Relaxed structures: ZrVTe4

One point defect at a time was put into a sheet of ZrVTe4: Te vacancy (next to 1 V and 2 Zr); Zr vacancy. The perfect cell has 36 atoms. Its lattice was held, and the atoms relaxed.

A sheet of ZrVTe4, spin-polarized, relaxed in r2SCAN:
36
Lattice="6.6572 11.4829 0 -13.3145 0 0 0 0 16.6104" pbc="T T F"
Te -12.142 1.914 6.503
Te -5.484 1.914 6.503
Te -5.485 5.741 6.503
Te 1.173 5.741 6.503
Te -5.485 9.569 6.503
Te 1.173 9.569 6.503
Te -8.975 0 6.589
Te -2.317 0 6.589
Te -8.975 3.828 6.589
Te -2.317 3.828 6.589
Te -2.317 7.655 6.589
Te 4.34 7.655 6.589
Zr -6.657 0 8.305
Zr 0 0 8.305
V -9.986 1.914 8.305
V -3.329 1.914 8.305
Zr -6.657 3.828 8.305
Zr 0 3.828 8.305
V -3.329 5.741 8.305
V 3.329 5.741 8.305
Zr -6.657 7.655 8.305
Zr 0 7.655 8.305
V -3.329 9.569 8.305
V 3.329 9.569 8.305
Te -10.997 0 10.022
Te -4.34 0 10.022
Te -10.997 3.828 10.022
Te -4.34 3.828 10.022
Te -4.34 7.655 10.022
Te 2.317 7.655 10.022
Te -7.83 1.914 10.107
Te -1.173 1.914 10.107
Te -7.83 5.741 10.107
Te -1.173 5.741 10.107
Te -1.173 9.569 10.107
Te 5.484 9.569 10.107

A neutral Te vacancy (next to 1 V and 2 Zr) in a sheet of ZrVTe4, 36-atom cell, spin-polarized, relaxed in r2SCAN:
35
Lattice="6.6572 11.4829 0 -13.3145 0 0 0 0 16.6104" pbc="T T F"
Te 0.874 1.914 6.382
Te -5.509 1.914 6.469
Te -5.382 5.92 6.45
Te 1.275 9.391 6.45
Te -2.353 3.866 6.627
Te 1.21 5.721 6.589
Te -2.205 7.649 6.575
Te -8.862 7.661 6.575
Te -5.447 9.589 6.589
Te 4.304 11.445 6.627
Te -8.969 0.019 6.698
Te -8.969 3.808 6.698
V -10.403 1.914 7.938
Zr -6.503 4.065 8.095
Zr 0.154 11.245 8.095
V -3.496 1.914 8.288
V -9.89 5.894 8.349
V -3.233 9.417 8.349
Zr -0.139 3.847 8.372
V -3.274 5.922 8.363
Zr 0.054 7.573 8.408
Zr -6.603 7.737 8.408
V 3.383 9.389 8.363
Zr 6.518 11.463 8.372
Te -10.94 0.11 9.846
Te -10.94 3.718 9.846
Te -4.423 3.855 9.987
Te 2.234 11.455 9.987
Te -1.323 1.914 10.121
Te -7.741 5.663 10.098
Te -1.084 9.647 10.098
Te -1.174 5.746 10.216
Te 2.352 7.598 10.152
Te -4.305 7.713 10.152
Te 5.484 9.564 10.216

A neutral Te vacancy (next to 1 V and 2 Zr) in a sheet of ZrVTe4, 36-atom cell, spin-polarized, relaxed in PBEsol:
35
Lattice="6.3863 11.1477 0 -12.7726 0 0 0 0 16.6104" pbc="T T F"
Te 0.794 1.858 6.357
Te -5.121 5.763 6.412
Te 1.265 9.1 6.412
Te -5.32 1.858 6.45
Te -8.486 7.444 6.544
Te -2.1 7.419 6.544
Te -2.309 3.74 6.595
Te 1.189 5.517 6.561
Te -5.198 9.346 6.561
Te 4.077 11.123 6.595
Te -8.644 0.019 6.65
Te -8.644 3.697 6.65
V -10.038 1.858 7.955
Zr -6.243 3.969 8.101
Zr 0.143 10.894 8.101
V -3.419 1.858 8.323
V -9.43 5.752 8.327
V -3.044 9.112 8.327
Zr -0.197 0.004 8.389
Zr -0.197 3.712 8.389
V -3.123 5.75 8.359
Zr 0.111 7.318 8.399
Zr -6.275 7.546 8.399
V 3.264 9.114 8.359
Te -10.463 0.099 9.845
Te -10.463 3.617 9.845
Te -4.236 3.765 10.027
Te 2.15 11.099 10.027
Te -7.439 5.522 10.132
Te -1.052 9.342 10.132
Te -1.304 1.858 10.206
Te 2.305 7.372 10.181
Te -4.081 7.492 10.181
Te -1.14 5.583 10.258
Te 5.246 9.28 10.258

A neutral Zr vacancy in a sheet of ZrVTe4, 36-atom cell, spin-polarized, relaxed in r2SCAN:
35
Lattice="6.6572 11.4829 0 -13.3145 0 0 0 0 16.6104" pbc="T T F"
Te -8.876 0 6.528
Te -5.56 1.962 6.49
Te 1.148 5.543 6.543
Te -5.509 5.94 6.543
Te 1.097 9.521 6.49
Te -2.42 0 6.565
Te -12.099 1.503 6.624
Te -8.993 3.801 6.625
Te -2.337 3.767 6.627
Te -2.336 7.682 6.625
Te 4.32 7.716 6.627
Te -5.442 9.98 6.624
Zr -6.657 0 8.305
V -3.407 1.762 8.26
Zr 0 3.538 8.305
Zr -6.657 3.93 8.305
V -3.329 5.741 8.305
V 3.329 5.741 8.305
Zr 0 7.552 8.305
Zr -6.657 7.945 8.305
V 3.251 9.721 8.26
V -9.908 1.762 8.351
V -3.251 9.721 8.351
Te -10.895 0 10.045
Te -1.215 1.503 9.986
Te -10.978 3.767 9.983
Te -4.321 3.801 9.985
Te -4.32 7.716 9.983
Te 2.336 7.682 9.985
Te 5.442 9.98 9.986
Te -4.438 0 10.083
Te -7.755 1.962 10.121
Te -1.148 5.543 10.067
Te -7.806 5.94 10.067
Te -1.097 9.521 10.121

A neutral Zr vacancy in a sheet of ZrVTe4, 36-atom cell, spin-polarized, relaxed in PBEsol:
35
Lattice="6.3863 11.1477 0 -12.7726 0 0 0 0 16.6104" pbc="T T F"
Te -8.559 0 6.528
Te -5.289 1.884 6.466
Te 1.132 5.45 6.502
Te -5.255 5.697 6.502
Te 1.097 9.264 6.466
Te -11.578 1.59 6.58
Te -8.645 3.696 6.579
Te -2.255 3.678 6.583
Te -2.259 7.452 6.579
Te 4.132 7.47 6.583
Te -5.191 9.558 6.58
Te -2.16 0 6.729
Zr -6.386 0 8.305
V -9.513 1.782 8.343
V -3.259 1.782 8.268
Zr 0 3.48 8.305
Zr -6.386 3.806 8.305
V -3.193 5.574 8.305
V 3.193 5.574 8.305
Zr 0 7.341 8.305
Zr -6.386 7.668 8.305
V -3.127 9.366 8.343
V 3.127 9.366 8.268
Te -10.613 0 9.882
Te -1.195 1.59 10.03
Te -10.518 3.678 10.027
Te -4.127 3.696 10.032
Te -4.132 7.47 10.027
Te 2.259 7.452 10.032
Te 5.191 9.558 10.03
Te -4.214 0 10.082
Te -7.484 1.884 10.144
Te -1.132 5.45 10.109
Te -7.518 5.697 10.109
Te -1.097 9.264 10.144
